Relaxed structures from a DFT study of SiCl3F adsorbed on Si-terminated Mo5Si3(110)

They can include metastable forms and reference structures, such as a clean host or a free molecule. Learned potentials proposed many of the starting structures, and made any amorphous part.

A slab (Cl3FMo30Si25), relaxed in rev-vdW-DF2 with the first 21 atoms held:
59
Lattice="10.0396 0 0 -0.743 10.012 0 0 0 25" pbc="T T F"
Si 9.141 0.834 6
Si 7.344 2.503 6
Si 5.547 4.172 6
Si 3.75 5.84 6
Si 1.953 7.509 6
Si 0.156 9.178 6
Mo 6.842 0.161 7.01
Mo 1.4 1.508 7.01
Mo 3.248 3.498 7.01
Mo 7.846 4.845 7.01
Mo -0.346 6.835 7.01
Mo 4.251 8.183 7.01
Si 4.121 0.834 7.129
Si 0.527 4.172 7.129
Si 6.973 7.509 7.129
Mo 8.93 2.409 8.058
Mo 5.758 2.597 8.058
Mo 5.335 5.746 8.058
Mo 2.164 5.935 8.058
Mo 1.741 9.083 8.058
Mo 8.61 9.272 8.058
Mo 5.002 0.016 9.433
Si 0.776 0.836 9.376
Si 7.466 0.833 9.377
Mo 3.241 1.653 9.432
Mo 1.408 3.354 9.432
Si 3.872 4.171 9.376
Si 7.221 4.173 9.377
Mo -0.355 4.989 9.432
Mo 7.853 6.691 9.433
Si 0.28 7.506 9.376
Si 3.627 7.51 9.377
Mo 6.091 8.327 9.433
Mo 8.945 2.427 10.724
Mo 5.741 2.579 10.724
Mo 5.354 5.765 10.722
Mo 2.147 5.917 10.725
Mo 1.758 9.103 10.724
Mo 8.593 9.251 10.719
Mo 6.841 0.159 11.737
Mo 1.401 1.509 11.732
Mo 3.248 3.497 11.732
Mo 7.847 4.847 11.736
Mo -0.348 6.835 11.734
Mo 4.255 8.185 11.735
Si 0.527 4.172 11.847
Si 4.121 0.835 11.852
Si 6.973 7.508 11.853
Si 9.14 0.829 12.746
Si 7.343 2.503 12.755
Si 5.546 4.173 12.755
Si 3.753 5.841 12.752
Si 1.954 7.512 12.753
Si 0.154 9.178 12.755
F 2.265 2.404 15.286
Cl 1.06 5.078 15.617
Cl 9.527 2.213 16.255
Si 1.278 3.169 16.27
Cl 2.092 3.135 18.127

A slab (Cl3FMo30Si25), relaxed in rev-vdW-DF2 with the first 21 atoms held:
59
Lattice="10.0396 0 0 -0.743 10.012 0 0 0 25" pbc="T T F"
Si 9.141 0.834 6
Si 7.344 2.503 6
Si 5.547 4.172 6
Si 3.75 5.84 6
Si 1.953 7.509 6
Si 0.156 9.178 6
Mo 6.842 0.161 7.01
Mo 1.4 1.508 7.01
Mo 3.248 3.498 7.01
Mo 7.846 4.845 7.01
Mo -0.346 6.835 7.01
Mo 4.251 8.183 7.01
Si 4.121 0.834 7.129
Si 0.527 4.172 7.129
Si 6.973 7.509 7.129
Mo 8.93 2.409 8.058
Mo 5.758 2.597 8.058
Mo 5.335 5.746 8.058
Mo 2.164 5.935 8.058
Mo 1.741 9.083 8.058
Mo 8.61 9.272 8.058
Mo 5.003 0.016 9.432
Si 0.777 0.835 9.376
Si 7.466 0.833 9.377
Mo 3.241 1.652 9.432
Mo 1.408 3.353 9.432
Si 3.872 4.17 9.376
Si 7.222 4.173 9.377
Mo -0.354 4.99 9.433
Mo 7.853 6.691 9.433
Si 0.279 7.507 9.377
Si 3.626 7.512 9.376
Mo 6.091 8.327 9.433
Mo 8.947 2.425 10.723
Mo 5.743 2.579 10.725
Mo 5.353 5.767 10.72
Mo 2.148 5.916 10.723
Mo 1.758 9.101 10.726
Mo 8.591 9.252 10.722
Mo 6.841 0.159 11.736
Mo 1.401 1.508 11.732
Mo 3.248 3.497 11.732
Mo 7.847 4.846 11.737
Mo -0.35 6.833 11.735
Mo 4.253 8.184 11.735
Si 4.122 0.834 11.849
Si 0.526 4.172 11.847
Si 6.971 7.509 11.854
Si 5.547 4.178 12.747
Si 9.141 0.831 12.754
Si 7.347 2.503 12.755
Si 3.752 5.841 12.755
Si 1.951 7.505 12.753
Si 0.152 9.177 12.752
Cl 2.002 2.81 15.56
Cl 2.771 9.846 15.652
Cl 5.277 2.609 16.177
Si 3.474 1.71 16.424
F 3.173 1.609 17.979

A slab (Cl3FMo30Si25), relaxed in rev-vdW-DF2 with the first 21 atoms held:
59
Lattice="10.0396 0 0 -0.743 10.012 0 0 0 25" pbc="T T F"
Si 9.141 0.834 6
Si 7.344 2.503 6
Si 5.547 4.172 6
Si 3.75 5.84 6
Si 1.953 7.509 6
Si 0.156 9.178 6
Mo 6.842 0.161 7.01
Mo 1.4 1.508 7.01
Mo 3.248 3.498 7.01
Mo 7.846 4.845 7.01
Mo -0.346 6.835 7.01
Mo 4.251 8.183 7.01
Si 4.121 0.834 7.129
Si 0.527 4.172 7.129
Si 6.973 7.509 7.129
Mo 8.93 2.409 8.058
Mo 5.758 2.597 8.058
Mo 5.335 5.746 8.058
Mo 2.164 5.935 8.058
Mo 1.741 9.083 8.058
Mo 8.61 9.272 8.058
Mo 5.002 0.016 9.432
Si 0.776 0.836 9.376
Si 7.465 0.834 9.376
Mo 3.24 1.652 9.432
Mo 1.408 3.354 9.432
Si 3.873 4.17 9.376
Si 7.222 4.172 9.377
Mo -0.354 4.99 9.433
Mo 7.853 6.691 9.433
Si 0.279 7.507 9.377
Si 3.627 7.51 9.377
Mo 6.092 8.327 9.433
Mo 8.947 2.426 10.723
Mo 5.742 2.579 10.725
Mo 5.354 5.765 10.723
Mo 2.148 5.917 10.723
Mo 1.758 9.101 10.724
Mo 8.591 9.253 10.72
Mo 6.841 0.158 11.734
Mo 1.401 1.509 11.732
Mo 3.247 3.498 11.733
Mo 7.847 4.848 11.736
Mo -0.347 6.834 11.737
Mo 4.253 8.185 11.735
Si 4.121 0.834 11.847
Si 0.526 4.173 11.848
Si 6.972 7.51 11.853
Si 0.151 9.177 12.748
Si 9.141 0.831 12.754
Si 7.347 2.504 12.754
Si 5.547 4.173 12.754
Si 3.752 5.841 12.754
Si 1.953 7.508 12.756
Cl 5 1.324 15.603
Cl 1.976 2.745 15.577
F 1.72 9.857 15.768
Si 3.094 1.207 16.291
Cl 3.061 1.183 18.318

A slab (Cl3FMo30Si25), relaxed in rev-vdW-DF2 with the first 21 atoms held:
59
Lattice="10.0396 0 0 -0.743 10.012 0 0 0 25" pbc="T T F"
Si 9.141 0.834 6
Si 7.344 2.503 6
Si 5.547 4.172 6
Si 3.75 5.84 6
Si 1.953 7.509 6
Si 0.156 9.178 6
Mo 6.842 0.161 7.01
Mo 1.4 1.508 7.01
Mo 3.248 3.498 7.01
Mo 7.846 4.845 7.01
Mo -0.346 6.835 7.01
Mo 4.251 8.183 7.01
Si 4.121 0.834 7.129
Si 0.527 4.172 7.129
Si 6.973 7.509 7.129
Mo 8.93 2.409 8.058
Mo 5.758 2.597 8.058
Mo 5.335 5.746 8.058
Mo 2.164 5.935 8.058
Mo 1.741 9.083 8.058
Mo 8.61 9.272 8.058
Mo 5.002 0.016 9.433
Si 0.776 0.836 9.376
Si 7.466 0.833 9.377
Mo 3.241 1.653 9.432
Mo 1.407 3.354 9.432
Si 3.871 4.171 9.376
Si 7.222 4.173 9.377
Mo -0.354 4.99 9.432
Mo 7.853 6.691 9.433
Si 0.279 7.506 9.376
Si 3.626 7.511 9.377
Mo 6.091 8.327 9.433
Mo 8.945 2.427 10.725
Mo 5.741 2.58 10.723
Mo 5.354 5.766 10.722
Mo 2.147 5.918 10.726
Mo 1.757 9.102 10.723
Mo 8.592 9.251 10.719
Mo 6.841 0.159 11.737
Mo 1.401 1.509 11.733
Mo 3.248 3.498 11.732
Mo 7.847 4.847 11.736
Mo -0.348 6.834 11.734
Mo 4.255 8.185 11.736
Si 4.122 0.834 11.847
Si 0.527 4.172 11.848
Si 6.973 7.508 11.854
Si 9.141 0.828 12.746
Si 7.341 2.503 12.755
Si 5.547 4.174 12.754
Si 3.752 5.841 12.752
Si 1.954 7.513 12.754
Si 0.153 9.177 12.755
Cl 2.627 2.171 15.568
Cl 1.067 5.124 15.62
Cl 9.392 2.33 16.204
Si 1.142 3.262 16.424
F 1.45 3.395 17.975

A slab (Cl3FMo30Si25), relaxed in rev-vdW-DF2 with the first 21 atoms held:
59
Lattice="10.0396 0 0 -0.743 10.012 0 0 0 25" pbc="T T F"
Si 9.141 0.834 6
Si 7.344 2.503 6
Si 5.547 4.172 6
Si 3.75 5.84 6
Si 1.953 7.509 6
Si 0.156 9.178 6
Mo 6.842 0.161 7.01
Mo 1.4 1.508 7.01
Mo 3.248 3.498 7.01
Mo 7.846 4.845 7.01
Mo -0.346 6.835 7.01
Mo 4.251 8.183 7.01
Si 4.121 0.834 7.129
Si 0.527 4.172 7.129
Si 6.973 7.509 7.129
Mo 8.93 2.409 8.058
Mo 5.758 2.597 8.058
Mo 5.335 5.746 8.058
Mo 2.164 5.935 8.058
Mo 1.741 9.083 8.058
Mo 8.61 9.272 8.058
Mo 5.002 0.016 9.432
Si 0.777 0.835 9.377
Si 7.466 0.832 9.375
Mo 3.241 1.652 9.434
Mo 1.408 3.354 9.433
Si 3.873 4.17 9.377
Si 7.22 4.174 9.376
Mo -0.354 4.99 9.433
Mo 7.854 6.691 9.431
Si 0.278 7.508 9.377
Si 3.628 7.51 9.376
Mo 6.092 8.327 9.432
Mo 8.947 2.429 10.719
Mo 5.742 2.578 10.723
Mo 5.352 5.763 10.725
Mo 2.146 5.915 10.723
Mo 1.758 9.102 10.724
Mo 8.594 9.254 10.723
Mo 6.842 0.16 11.731
Mo 1.402 1.509 11.736
Mo 3.245 3.496 11.736
Mo 7.848 4.846 11.734
Mo -0.347 6.834 11.736
Mo 4.252 8.183 11.733
Si 6.973 7.509 11.846
Si 4.122 0.834 11.852
Si 0.526 4.172 11.853
Si 9.142 0.839 12.746
Si 7.346 2.503 12.755
Si 5.546 4.169 12.753
Si 3.748 5.84 12.753
Si 1.953 7.507 12.755
Si 0.156 9.178 12.756
F 5.18 9.158 15.291
Cl 6.59 6.584 15.598
Si 6.221 8.463 16.271
Cl 7.931 9.557 16.271
Cl 5.403 8.416 18.125
